Relaxed point defects in Ca3GeO (Pnma)

Each is one defect in a periodic cell, named by the atoms that it adds and removes. Nearby atoms may have rearranged, and its site needn't be the most stable one. Unless it was free, the lattice is the bulk crystal's, which may come from another functional.

Zr in place of one Ca atom (Ca47Ge16O16Zr, atomic moments summing to 0.9 μB), relaxed in HSE06:
80
Lattice="-13.2972 0 0 -6.6486 -9.413 6.6692 -6.6486 9.413 6.6692" pbc="T T T"
O -6.639 0.006 0.004
Ca -8.391 -0.198 1.587
Ca -1.767 -0.246 1.606
Ca -5.082 -0.194 1.771
Ca -11.696 -0.112 1.759
Ca -3.279 2.354 3.028
Ca -9.922 2.354 3.109
Ge -13.292 2.353 3.209
Ge -6.678 -2.375 3.342
Ge -13.322 -2.325 3.319
O -9.966 0.005 3.338
O -3.329 -0.004 3.333
Ge -6.606 2.353 3.346
O -9.967 4.704 3.338
Ca -16.673 -2.37 3.638
Ca -9.982 -2.356 3.569
Ca -14.874 -4.878 4.918
Ca -8.238 -4.902 4.889
Ca -8.215 0.145 4.918
Ca -14.878 0.18 4.906
Ca -14.879 4.528 4.907
Ca -8.215 4.562 4.919
Ca -18.194 -5.023 5.074
Ca -11.539 -4.9 5.094
Ca -18.191 0.235 5.094
Ca -11.532 0.18 5.093
Ca -18.192 4.471 5.092
Ca -11.534 4.526 5.092
Ca -6.572 -2.369 6.398
Ca -13.272 -2.348 6.407
Ca -13.272 7.056 6.408
Ca -6.571 7.078 6.399
Ge -9.812 -7.059 6.631
O -19.953 -9.186 6.689
Ge -16.601 -7.059 6.702
O -19.953 -4.929 6.689
O -13.288 -4.711 6.673
Ge -16.668 -2.377 6.687
Ge -9.999 -2.368 6.656
O -13.296 0.012 6.655
O -6.647 -0.02 6.668
Ge -16.564 2.354 6.67
Ge -9.939 2.354 6.65
O -13.296 4.696 6.655
O -6.646 4.73 6.667
Ge -16.667 7.081 6.686
Ge -9.999 7.072 6.656
Ca -13.321 -7.059 6.941
Ca -20.002 2.355 6.936
Ca -13.313 2.354 6.933
Zr -20.077 -7.059 6.967
Ca -8.392 -0.252 8.249
Ca -15.055 -0.188 8.237
Ca -15.053 4.895 8.24
Ca -8.39 4.96 8.25
Ca -15.038 -4.508 8.258
Ca -8.413 -4.46 8.278
Ca -18.344 -4.593 8.428
Ca -11.73 -4.513 8.44
Ca -18.378 -0.176 8.421
Ca -11.717 -0.166 8.424
Ca -18.377 4.883 8.421
Ca -11.717 4.873 8.425
Ca -16.645 2.354 9.731
Ca -9.881 2.354 9.684
O -9.978 -4.702 10.003
Ge -19.972 -2.38 9.989
Ge -13.328 -2.33 10.011
O -23.262 0.01 10
O -16.629 0.003 9.993
Ge -19.899 2.352 10.015
Ge -13.261 2.352 10.016
O -23.262 4.698 10
O -16.629 4.705 9.994
Ca -16.631 -2.349 10.238
Ca -23.322 -2.336 10.307
Ca -21.522 0.171 11.587
Ca -14.886 0.195 11.557
Ca -24.84 0.316 11.744
Ca -18.186 0.193 11.764

Co in place of one Ca atom (Ca47CoGe16O16, charge +1, atomic moments summing to 2 μB), relaxed in r2SCAN:
80
Lattice="-13.2972 0 0 -6.6486 -9.413 6.6692 -6.6486 9.413 6.6692" pbc="T T T"
Ca -1.653 -0.406 1.637
Ca -8.335 -0.103 1.619
Ca -11.691 0.141 1.609
Ca -4.99 -0.095 1.699
Ca -3.199 2.357 3.14
Ge -6.664 -2.343 3.273
O -16.619 -0.039 3.339
O -9.966 0.019 3.315
Ge -6.621 2.349 3.327
Ge -13.307 2.354 3.299
Ca -9.838 2.357 3.254
Ge -13.258 -2.365 3.355
Ca -9.972 -2.351 3.406
Ca -16.814 -2.4 3.605
Ca -8.225 -4.941 5.042
Ca -14.934 -4.786 4.985
Ca -11.597 -4.778 4.997
Ca -14.961 -0.007 4.986
Ca -8.279 0.026 4.979
Ca -11.604 0.065 4.993
Ca -18.257 0.263 5.007
Ca -18.263 4.438 5.003
Ca -11.608 4.639 4.986
Ca -14.962 4.711 4.986
Ca -8.281 4.681 4.978
Ca -18.316 -5.164 5.057
Ca -6.433 -2.359 6.386
Ca -6.432 7.066 6.384
O -6.627 -4.588 6.643
Ca -13.255 -2.354 6.56
Ge -10.004 -2.339 6.624
O -13.287 0.002 6.637
Ge -16.591 2.353 6.644
Ge -9.971 2.354 6.606
O -13.286 4.707 6.634
Ge -10.008 7.035 6.62
Ca -13.257 7.063 6.557
O -6.625 9.291 6.642
Ge -16.444 -7.057 6.689
Ge -9.938 -7.057 6.69
O -13.257 -4.707 6.66
Ge -16.585 -2.352 6.696
O -19.932 0.006 6.661
Ca -13.352 2.355 6.714
O -19.931 4.704 6.661
Ge -16.582 7.048 6.697
Ca -13.283 -7.059 6.791
Ca -20.076 2.355 6.865
Co -21.051 -7.063 7.782
Ca -18.341 -4.854 8.277
Ca -14.98 -4.603 8.288
Ca -8.302 -4.298 8.31
Ca -8.309 -0.285 8.313
Ca -18.276 -0.074 8.331
Ca -14.935 -0.1 8.34
Ca -11.64 -0.024 8.345
Ca -11.642 4.731 8.344
Ca -18.274 4.781 8.333
Ca -14.928 4.806 8.343
Ca -8.307 4.994 8.316
Ca -11.64 -4.614 8.368
Ca -9.785 2.359 9.729
Ge -13.301 2.349 9.833
Ca -16.62 2.357 9.795
Ge -13.312 -2.359 9.945
O -23.27 -4.661 10.01
O -16.615 -4.718 9.982
Ge -19.911 -2.337 10.024
O -23.266 0.035 10.007
O -16.596 0.021 10.004
Ge -19.892 2.348 10.016
O -23.269 4.681 10.008
O -16.593 4.692 10.005
Ca -16.621 -2.349 10.073
Ca -23.463 -2.298 10.274
Ca -21.583 0.081 11.655
Ca -18.247 0.069 11.667
Ca -14.877 0.226 11.711
Ca -24.961 0.459 11.728
O -19.907 0.002 13.332

Co in place of one Ca atom (Ca47CoGe16O16, charge +3, atomic moments summing to 3 μB), loosely relaxed in r2SCAN:
80
Lattice="-13.2972 0 0 -6.6486 -9.413 6.6692 -6.6486 9.413 6.6692" pbc="T T T"
Ca -1.681 -0.219 1.639
Ca -8.326 -0.107 1.64
Ca -11.651 0.067 1.617
Ca -4.994 -0.137 1.707
Ge -13.333 2.352 3.161
Ca -9.842 2.353 3.234
Ca -3.292 2.353 3.194
Ge -6.659 -2.357 3.296
Ge -13.283 -2.322 3.339
O -16.629 -0.016 3.347
O -9.965 0.016 3.33
Ge -6.617 2.352 3.333
O -16.629 4.723 3.347
O -9.966 4.691 3.33
Ca -9.942 -2.356 3.445
Ca -16.762 -2.4 3.588
Ca -8.25 -4.95 5.005
Ca -14.958 -4.816 5.012
Ca -11.599 -4.784 5.002
Ca -14.977 0.017 4.996
Ca -11.603 0.048 5.003
Ca -8.282 0.059 4.994
Ca -18.278 0.199 5.023
Ca -18.283 4.508 5.017
Ca -8.286 4.649 4.998
Ca -14.98 4.69 4.999
Ca -11.608 4.658 4.998
Ca -18.309 -5.136 5.061
Ca -6.533 -2.416 6.42
Ca -6.533 7.124 6.419
Ca -13.275 -2.358 6.542
Ca -13.275 7.066 6.541
O -13.293 0.006 6.635
Ge -16.599 2.356 6.62
Ge -9.996 2.352 6.592
O -13.293 4.702 6.635
O -13.259 -9.406 6.669
O -6.667 -9.374 6.676
Ge -16.507 -7.057 6.682
Ge -9.829 -7.061 6.7
O -13.258 -4.712 6.669
O -6.667 -4.742 6.676
Ge -16.605 -2.366 6.692
Ge -9.99 -2.353 6.65
O -19.945 -0.021 6.673
O -19.944 4.73 6.673
Ge -16.605 7.072 6.692
Ge -9.99 7.057 6.652
Ca -13.287 -7.059 6.838
Ca -13.33 2.354 6.767
Ca -20.022 2.354 6.88
Co -20.484 -7.065 7.337
Ca -18.298 -4.775 8.284
Ca -14.971 -4.599 8.313
Ca -8.325 -4.489 8.312
Ca -8.311 -0.293 8.323
Ca -18.288 -0.147 8.329
Ca -14.955 -0.107 8.326
Ca -14.95 4.815 8.331
Ca -18.284 4.857 8.325
Ca -8.307 5.001 8.327
Ca -11.639 -4.569 8.373
Ca -11.655 -0.065 8.364
Ca -11.652 4.773 8.361
Ca -16.656 2.354 9.743
Ca -9.795 2.354 9.709
Ge -13.299 2.352 9.894
Ge -19.931 -2.381 10.008
Ge -13.309 -2.346 9.967
O -23.264 0.032 10.005
O -16.612 0.017 9.993
Ge -19.89 2.354 10.024
O -23.264 4.676 10.005
O -16.612 4.691 9.994
Ca -16.592 -2.35 10.113
Ca -23.409 -2.306 10.257
Ca -21.605 0.11 11.677
Ca -18.243 0.079 11.675
Ca -14.897 0.244 11.671
Ca -24.953 0.431 11.733

Co in place of one Ca atom (Ca47CoGe16O16, charge -1, atomic moments summing to 1.9 μB), loosely relaxed in r2SCAN:
80
Lattice="-13.2972 0 0 -6.6486 -9.413 6.6692 -6.6486 9.413 6.6692" pbc="T T T"
O -0.011 0.002 0.01
Ca -8.55 -0.081 1.416
Ca -1.889 -0.106 1.426
Ca -5.192 -0.121 1.855
Ca -11.902 -0.067 2.013
Ge -13.395 -2.466 3.236
O -9.904 -0.011 3.192
Ca -3.328 2.353 3.151
Ge -13.359 2.493 3.231
O -9.99 -4.689 3.327
Ge -6.662 -2.403 3.316
O -16.593 -0.001 3.31
Ge -6.601 2.396 3.306
O -9.987 4.692 3.327
Ca -10.132 2.257 3.377
Ca -16.586 -2.354 3.461
Ca -10.101 -2.259 3.561
Ca -14.585 0.112 4.72
Ca -8.068 0.079 4.72
Ca -8.299 -4.769 4.949
Ca -8.287 4.595 4.94
Ca -11.637 -4.877 4.984
Ca -18.271 -4.806 5.002
Ca -14.946 -4.795 4.969
Ca -18.27 4.613 4.999
Ca -14.961 4.554 4.984
Ca -11.647 4.715 4.979
Ca -18.025 0.102 5.187
Co -10.43 0.023 6.202
Ca -13.166 -2.263 6.386
Ca -6.607 -2.337 6.503
Ca -13.343 7.065 6.515
Ca -6.654 7.059 6.547
Ge -16.602 -7.018 6.646
Ge -9.964 -7.031 6.633
O -13.29 -4.689 6.64
O -6.662 -4.69 6.639
Ge -16.664 -2.401 6.649
O -19.899 -0.001 6.645
Ge -9.944 2.373 6.635
O -13.295 4.693 6.64
O -6.66 4.691 6.642
Ge -16.648 7.016 6.634
Ge -10.016 7.029 6.635
Ge -9.995 -2.354 6.677
O -13.424 -0.014 6.726
Ca -13.129 2.258 6.661
Ge -16.618 2.393 6.662
Ca -19.986 -7.056 6.789
Ca -13.297 -7.058 6.822
Ca -19.918 2.338 6.765
Ca -15.199 -0.091 8.08
Ca -8.457 -0.084 8.177
Ca -18.292 -4.652 8.324
Ca -14.999 -4.625 8.282
Ca -11.672 -4.564 8.341
Ca -8.323 -4.578 8.312
Ca -18.3 4.826 8.332
Ca -14.992 4.789 8.293
Ca -11.682 4.814 8.341
Ca -8.346 4.763 8.287
Ca -18.471 -0.1 8.515
Ca -11.904 -0.119 8.571
Ca -16.621 2.352 9.842
Ca -10.029 2.337 9.867
O -9.985 -4.692 9.979
Ge -19.969 -2.361 9.996
Ge -13.333 -2.41 10.03
O -23.279 0.002 10.037
O -16.627 0 9.995
Ge -19.934 2.367 9.964
Ge -13.287 2.394 9.982
O -9.988 4.689 9.976
Ca -16.597 -2.353 10.105
Ca -23.255 -2.34 10.169
Ca -14.754 0.092 11.447
Ca -21.416 0.135 11.47
Ca -18.101 0.086 11.84
Ca -24.73 0.091 11.916
O -19.941 0.005 13.32

Co in place of one Ca atom (Ca47CoGe16O16, charge -3), relaxed in r2SCAN:
80
Lattice="-13.2972 0 0 -6.6486 -9.413 6.6692 -6.6486 9.413 6.6692" pbc="T T T"
O -0.009 0.012 0.007
Ca -1.754 -0.136 1.567
Ca -5.023 -0.135 1.707
Ca -8.334 0.269 1.669
Ca -11.756 -0.223 1.994
Ca -3.306 2.361 3.148
O -9.869 0.077 3.245
O -3.329 -4.699 3.339
Ge -6.578 -2.355 3.302
O -16.609 0.018 3.326
Ge -6.605 2.377 3.309
Ge -13.384 2.491 3.276
O -9.984 4.708 3.345
Ge -13.416 -2.394 3.367
Ca -9.676 -2.321 3.361
Ca -10.345 2.302 3.481
Ca -16.613 -2.331 3.58
Ca -14.657 0.105 4.849
Ca -14.916 -4.86 4.956
Ca -8.283 -4.882 4.97
Ca -18.251 -4.83 5.033
Ca -11.595 -4.453 5.04
Co -11.64 -1.889 4.981
Ca -18.282 0.177 5.005
Ca -8.275 4.549 4.971
Ca -18.25 4.57 5.038
Ca -14.92 4.586 4.953
Ca -11.597 4.971 5.038
Ca -8.604 0.122 5.138
Ca -6.663 -2.335 6.406
Ca -12.947 2.3 6.51
Ca -6.628 7.091 6.454
Ge -9.944 -7.087 6.646
Ca -13.022 -7.045 6.627
Ge -9.881 -2.38 6.633
Ca -13.574 -2.321 6.647
Ge -9.957 7.079 6.622
O -13.291 -9.407 6.667
Ge -16.641 -7.038 6.652
O -13.331 -4.738 6.691
O -6.646 -4.7 6.66
Ge -16.697 -2.369 6.709
O -6.665 0.014 6.679
Ge -16.674 2.375 6.684
Ge -9.892 2.5 6.711
O -19.934 4.733 6.668
O -13.288 4.707 6.654
Ge -16.657 7.071 6.686
Ca -13.567 7.071 6.727
O -13.408 0.072 6.754
Ca -19.896 -7.063 6.907
Ca -19.965 2.362 6.871
Ca -11.53 -0.198 8.023
Ca -15.018 -4.94 8.299
Ca -8.366 -4.526 8.28
Ca -18.263 -0.16 8.312
Ca -14.96 0.267 8.313
Ca -14.978 4.47 8.297
Ca -8.329 4.903 8.318
Ca -18.334 -4.531 8.375
Ca -11.702 -4.527 8.374
Ca -21.528 -0.144 8.421
Ca -11.665 4.848 8.371
Ca -18.299 4.925 8.379
Ca -10.015 2.35 9.769
O -9.987 -4.683 10.003
Ca -16.337 -2.342 9.957
Ge -13.271 -2.33 9.987
O -16.63 0.006 10.006
O -9.964 0.006 9.988
Ge -19.978 2.317 10.017
Ca -16.92 2.368 10.031
Ge -13.274 2.379 9.993
O -16.588 4.672 9.978
Ge -19.976 -2.338 10.054
Ca -23.309 -2.328 10.206
Ca -14.937 0.196 11.641
Ca -18.277 -0.204 11.678
Ca -24.929 0.155 11.672
Ca -21.617 0.169 11.685

Co in place of one Ca atom (Ca47CoGe16O16, charge -2, atomic moments summing to 1.1 μB), loosely relaxed in r2SCAN:
80
Lattice="-13.2972 0 0 -6.6486 -9.413 6.6692 -6.6486 9.413 6.6692" pbc="T T T"
O -0.017 0.001 0.011
Ca -8.518 -0.109 1.472
Ca -1.86 -0.136 1.468
Ca -5.175 -0.16 1.839
Ca -11.868 -0.124 1.975
Ca -3.348 2.357 3.125
O -9.92 -0.004 3.187
Ge -13.348 2.464 3.245
O -9.991 -4.695 3.342
Ge -13.416 -2.435 3.252
Ge -6.692 -2.374 3.329
O -3.309 -0.001 3.316
Ca -10.169 2.258 3.343
Ge -6.585 2.377 3.313
O -9.989 4.701 3.336
Ca -16.591 -2.355 3.534
Ca -10.061 -2.239 3.663
Ca -14.643 0.16 4.771
Ca -8.17 0.173 4.815
Ca -14.883 -4.836 4.91
Ca -8.226 -4.823 4.888
Ca -14.891 4.508 4.939
Ca -8.203 4.536 4.867
Ca -11.558 -4.897 5.078
Ca -18.2 -4.837 5.085
Ca -18.2 4.584 5.081
Ca -11.562 4.695 5.078
Ca -18.083 0.135 5.161
Co -10.376 0.029 6.296
Ca -13.159 -2.256 6.351
Ca -6.646 -2.336 6.445
Ca -13.364 7.065 6.48
Ca -6.658 7.054 6.493
Ge -9.942 -7.049 6.636
O -13.291 -4.695 6.65
O -6.659 -4.696 6.647
Ge -9.907 2.427 6.611
Ge -16.588 -7.036 6.661
Ge -16.687 -2.379 6.671
Ge -10.021 -2.4 6.728
O -19.898 0.003 6.662
O -13.444 -0.023 6.722
Ca -13.06 2.231 6.719
Ge -16.601 2.376 6.669
O -13.293 4.702 6.653
O -6.654 4.697 6.654
Ge -16.662 7.036 6.657
Ge -10.037 7.045 6.665
Ca -19.96 -7.053 6.849
Ca -19.906 2.344 6.844
Ca -13.296 -7.052 6.883
Ca -15.154 -0.116 8.128
Ca -15.067 -4.594 8.224
Ca -8.443 -0.113 8.204
Ca -15.053 4.806 8.245
Ca -8.42 4.797 8.222
Ca -8.393 -4.556 8.257
Ca -18.365 -4.585 8.406
Ca -11.753 -4.521 8.435
Ca -18.361 4.887 8.412
Ca -11.762 4.858 8.429
Ca -18.444 -0.163 8.487
Ca -11.826 -0.207 8.498
Ca -10.051 2.338 9.797
Ca -16.648 2.352 9.793
O -9.984 -4.697 10.002
Ge -19.971 -2.362 10.022
Ge -13.355 -2.386 10.045
O -16.63 -0.001 10.008
Ge -19.908 2.369 9.991
Ge -13.266 2.377 9.978
O -9.993 4.693 9.99
O -23.274 -0.001 10.057
Ca -16.572 -2.354 10.173
Ca -23.234 -2.348 10.228
Ca -21.454 0.188 11.508
Ca -14.782 0.152 11.48
Ca -18.138 0.113 11.817
Ca -24.764 0.12 11.877
O -19.944 0.008 13.329

Co in place of one Ca atom (Ca47CoGe16O16, atomic moments summing to 2.4 μB), relaxed in r2SCAN:
80
Lattice="-13.2972 0 0 -6.6486 -9.413 6.6692 -6.6486 9.413 6.6692" pbc="T T T"
Ca -1.656 -0.4 1.634
Ca -8.342 -0.123 1.612
Ca -11.7 0.137 1.611
Ca -5.004 -0.11 1.708
Ca -3.199 2.354 3.133
Ca -9.824 2.354 3.236
Ge -6.666 -2.347 3.276
O -16.623 -0.042 3.339
O -9.965 0.015 3.311
Ge -13.298 2.349 3.309
Ge -6.616 2.353 3.329
Ge -13.266 -2.362 3.354
Ca -9.981 -2.354 3.425
Ca -16.811 -2.402 3.617
Ca -8.223 -4.949 5.038
Ca -14.934 -4.804 4.981
Ca -11.593 -4.797 5.001
Ca -14.958 0.011 4.979
Ca -8.27 0.038 4.967
Ca -11.597 0.086 4.995
Ca -18.253 0.272 5.014
Ca -18.255 4.434 5.011
Ca -11.6 4.622 4.992
Ca -14.963 4.698 4.984
Ca -8.274 4.669 4.97
Ca -18.307 -5.163 5.062
Ca -6.428 -2.357 6.374
Ca -6.429 7.065 6.374
Ca -13.248 -2.355 6.535
Ca -13.249 7.063 6.535
O -6.626 -4.58 6.635
Ge -10.004 -2.334 6.625
O -13.286 0.001 6.634
Ge -9.966 2.352 6.613
O -13.286 4.707 6.634
Ge -10.002 7.042 6.626
O -6.625 9.286 6.636
Ge -16.437 -7.06 6.697
Ge -9.945 -7.058 6.693
O -13.261 -4.707 6.659
Ge -16.578 -2.345 6.694
O -19.933 0.005 6.659
Ge -16.593 2.353 6.651
Ca -13.359 2.354 6.735
O -19.933 4.701 6.659
Ge -16.58 7.054 6.692
Ca -13.286 -7.059 6.819
Ca -20.081 2.353 6.882
Co -21.069 -7.059 7.816
Ca -18.348 -4.846 8.277
Ca -14.988 -4.583 8.283
Ca -8.306 -4.306 8.302
Ca -8.311 -0.292 8.31
Ca -18.283 -0.086 8.335
Ca -14.936 -0.118 8.337
Ca -18.279 4.793 8.33
Ca -14.934 4.825 8.338
Ca -8.309 5 8.311
Ca -11.648 -4.596 8.372
Ca -11.652 -0.041 8.354
Ca -11.649 4.749 8.351
Ca -9.785 2.354 9.711
Ca -16.611 2.354 9.777
Ge -13.289 2.353 9.83
Ge -13.314 -2.361 9.945
O -23.272 -4.664 10.008
O -16.615 -4.721 9.981
Ge -19.916 -2.345 10.025
O -23.267 0.031 10.004
O -16.596 0.019 10.002
Ge -19.89 2.353 10.008
O -23.267 4.678 10.003
O -16.596 4.689 10
Ca -16.629 -2.351 10.095
Ca -23.459 -2.304 10.286
Ca -21.579 0.1 11.647
Ca -18.238 0.092 11.675
Ca -14.868 0.246 11.706
Ca -24.954 0.458 11.733
O -19.909 0.001 13.329

Co in place of one Ca atom (Ca47CoGe16O16, charge +2, atomic moments summing to 2.5 μB), loosely relaxed in r2SCAN:
80
Lattice="-13.2972 0 0 -6.6486 -9.413 6.6692 -6.6486 9.413 6.6692" pbc="T T T"
Ca -1.642 -0.364 1.627
Ca -8.327 -0.102 1.622
Ca -11.702 0.132 1.608
Ca -4.981 -0.104 1.692
Ca -3.192 2.364 3.143
Ge -13.276 -2.363 3.346
Ge -6.668 -2.343 3.278
O -16.615 -0.032 3.332
O -9.966 0.016 3.307
Ge -13.302 2.351 3.283
Ca -9.839 2.352 3.251
Ge -6.61 2.353 3.326
Ca -9.976 -2.355 3.41
Ca -16.807 -2.407 3.593
Ca -8.241 -4.941 5.048
Ca -14.936 -4.785 4.986
Ca -11.6 -4.759 4.995
Ca -14.957 -0.006 4.972
Ca -8.291 0.02 4.987
Ca -11.606 0.055 4.983
Ca -18.262 0.241 5.007
Ca -18.266 4.461 5.011
Ca -14.959 4.709 4.978
Ca -11.603 4.659 4.994
Ca -8.292 4.68 4.987
Ca -18.316 -5.155 5.066
Ca -6.447 -2.375 6.398
Ca -6.444 7.064 6.394
Ca -13.257 -2.356 6.554
Ge -9.998 -2.34 6.64
O -13.29 0.002 6.628
Ge -16.595 2.353 6.638
Ge -9.984 2.352 6.599
O -13.288 4.704 6.631
Ge -9.994 7.048 6.644
Ca -13.258 7.063 6.556
O -6.627 9.284 6.636
Ge -16.446 -7.06 6.686
Ge -9.91 -7.06 6.698
O -13.256 -4.711 6.662
O -6.643 -4.613 6.654
Ge -16.583 -2.347 6.704
O -6.637 -0.004 6.659
Ca -13.346 2.353 6.716
O -19.934 4.699 6.66
Ge -16.578 7.046 6.707
Ca -13.273 -7.061 6.797
Ca -20.071 2.349 6.865
Co -20.992 -6.971 7.757
Ca -18.355 -4.846 8.291
Ca -14.98 -4.606 8.29
Ca -8.313 -4.3 8.316
Ca -8.308 -0.299 8.314
Ca -18.288 -0.091 8.338
Ca -14.934 -0.1 8.332
Ca -11.641 -0.035 8.337
Ca -11.642 4.743 8.342
Ca -18.287 4.79 8.339
Ca -14.933 4.804 8.337
Ca -8.307 5.002 8.314
Ca -11.637 -4.6 8.365
Ca -9.779 2.354 9.724
Ca -16.614 2.351 9.795
Ge -13.287 2.351 9.837
Ge -13.32 -2.367 9.941
O -23.274 -4.665 10.01
O -16.62 -4.726 9.98
Ge -19.921 -2.342 10.02
O -23.269 0.035 10.005
O -16.593 0.018 9.998
Ge -19.874 2.352 10.027
O -23.27 4.674 10.006
O -16.596 4.685 10.003
Ca -16.625 -2.352 10.08
Ca -23.465 -2.295 10.274
Ca -21.582 0.079 11.655
Ca -18.241 0.059 11.667
Ca -14.88 0.226 11.714
Ca -24.962 0.448 11.731
O -19.903 0.004 13.332

Co in place of one Ca atom (Ca47CoGe16O16, atomic moments summing to 2.4 μB), relaxed in HSE06:
80
Lattice="-13.2972 0 0 -6.6486 -9.413 6.6692 -6.6486 9.413 6.6692" pbc="T T T"
Ca -1.678 -0.378 1.613
Ca -8.346 -0.11 1.612
Ca -11.728 0.135 1.633
Ca -4.998 -0.096 1.693
Ca -3.177 2.354 3.11
Ca -9.844 2.353 3.243
Ge -13.277 -2.371 3.343
Ge -6.662 -2.343 3.278
O -9.962 0.014 3.316
O -3.321 -0.032 3.327
Ge -6.619 2.353 3.328
Ca -9.989 -2.353 3.42
Ge -13.239 2.353 3.401
Ca -16.8 -2.404 3.599
Ca -8.243 -4.95 5.045
Ca -14.938 -4.795 4.982
Ca -11.592 -4.789 5.001
Ca -14.938 0.011 4.958
Ca -8.272 0.031 4.97
Ca -11.597 0.078 4.997
Ca -18.249 0.268 5.008
Ca -18.252 4.439 5.005
Ca -11.6 4.63 4.995
Ca -14.942 4.696 4.962
Ca -8.275 4.676 4.973
Ca -18.318 -5.153 5.072
Ca -6.441 -2.362 6.388
Ca -6.442 7.069 6.387
Ca -13.253 -2.356 6.535
Ca -13.254 7.063 6.535
O -6.643 -4.584 6.636
Ge -10.001 -2.319 6.631
O -13.287 -0.002 6.637
Ge -9.958 2.354 6.616
O -13.288 4.709 6.637
Ge -10.002 7.024 6.633
O -6.642 9.29 6.635
Ge -16.458 -7.059 6.692
Ge -9.934 -7.059 6.672
O -13.266 -4.707 6.658
Ge -16.588 -2.345 6.687
O -6.634 0.006 6.655
Ge -16.597 2.354 6.651
Ca -13.358 2.354 6.729
O -6.634 4.701 6.654
Ge -16.587 7.051 6.688
Ca -13.278 -7.059 6.803
Ca -20.073 2.353 6.872
Co -20.871 -7.056 7.854
Ca -18.375 -4.843 8.301
Ca -14.992 -4.595 8.284
Ca -8.325 -4.325 8.285
Ca -8.311 -0.276 8.311
Ca -18.29 -0.083 8.336
Ca -14.944 -0.108 8.329
Ca -18.287 4.791 8.332
Ca -14.941 4.815 8.332
Ca -8.309 4.983 8.314
Ca -11.643 -4.609 8.359
Ca -11.655 -0.038 8.354
Ca -11.652 4.745 8.351
Ca -9.792 2.354 9.722
Ca -16.617 2.354 9.798
Ge -13.286 2.353 9.845
Ge -13.311 -2.363 9.946
O -16.61 -4.721 9.985
O -9.97 -4.674 9.997
Ge -19.926 -2.334 10.012
O -16.602 0.015 9.992
O -9.975 0.032 10.005
Ge -19.895 2.353 10.01
O -16.602 4.692 9.992
O -9.975 4.676 10.005
Ca -16.638 -2.353 10.09
Ca -23.449 -2.302 10.269
Ca -21.584 0.09 11.648
Ca -18.237 0.083 11.674
Ca -14.888 0.245 11.711
Ca -24.964 0.448 11.743
O -19.915 0.001 13.327

Co in place of one Ca atom (Ca47CoGe16O16, charge -1), relaxed in HSE06:
80
Lattice="-13.2972 0 0 -6.6486 -9.413 6.6692 -6.6486 9.413 6.6692" pbc="T T T"
O -6.673 0 -0.001
Ca -4.964 -0.122 1.649
Ca -14.879 0.162 1.597
Ca -11.653 -0.374 1.656
Ca -8.319 -0.137 1.68
Ca -10.07 2.354 3.134
Ca -3.454 2.359 3.243
Ge -6.644 -2.337 3.293
O -9.963 -0.039 3.346
O -3.319 0.022 3.325
Ge -13.299 2.361 3.331
Ge -6.663 2.351 3.327
O -3.328 4.694 3.328
Ca -16.607 -2.353 3.448
Ge -13.331 -2.363 3.37
Ca -9.802 -2.402 3.621
Ca -8.256 -5.149 5.05
Ca -14.968 -4.803 4.983
Ca -11.627 -4.825 5.016
Ca -11.606 0.031 5.007
Ca -18.275 0.054 5.014
Ca -14.956 0.09 4.975
Ca -8.3 0.264 4.988
Ca -8.294 4.443 4.981
Ca -14.952 4.628 4.972
Ca -18.275 4.659 5.019
Ca -11.599 4.672 5.014
Ca -18.335 -4.979 5.099
Ca -6.828 -2.362 6.377
Ca -6.836 7.069 6.382
Ca -13.322 -2.357 6.521
Ca -13.312 7.064 6.528
O -6.672 -4.566 6.64
Ge -16.596 -2.337 6.634
O -13.297 -0.001 6.644
Ge -16.619 2.354 6.613
Ge -9.985 2.352 6.65
O -13.295 4.707 6.644
Ge -16.592 7.041 6.636
O -6.662 9.274 6.63
Ge -16.604 -7.064 6.692
Ge -10.131 -7.06 6.704
O -13.323 -4.706 6.666
Ge -10.005 -2.345 6.696
O -6.652 0.006 6.665
O -6.656 4.701 6.666
Ge -10.006 7.052 6.698
Ca -13.315 -7.06 6.841
Ca -13.252 2.353 6.763
Ca -19.827 2.353 6.897
Co -18.765 -7.069 7.866
Ca -8.247 -4.847 8.267
Ca -14.975 -4.566 8.339
Ca -11.625 -4.581 8.322
Ca -18.312 -4.342 8.334
Ca -18.302 -0.294 8.345
Ca -14.962 -0.068 8.331
Ca -8.328 -0.108 8.313
Ca -14.966 4.772 8.327
Ca -8.337 4.814 8.309
Ca -18.307 5.001 8.349
Ca -11.676 -0.125 8.371
Ca -11.681 4.828 8.383
Ca -16.784 2.353 9.704
Ca -9.97 2.35 9.774
Ge -13.294 2.353 9.846
O -16.611 -4.668 10.013
Ge -13.295 -2.366 9.962
Ge -19.979 -2.34 10.04
O -16.617 0.031 10.011
O -9.986 0.016 10.001
Ge -19.991 2.353 10.009
O -16.617 4.676 10.011
O -9.987 4.684 10.009
Ca -23.261 -2.353 10.114
Ca -16.454 -2.305 10.291
Ca -21.621 0.086 11.658
Ca -18.278 0.12 11.682
Ca -14.904 0.444 11.717
Ca -24.979 0.256 11.753
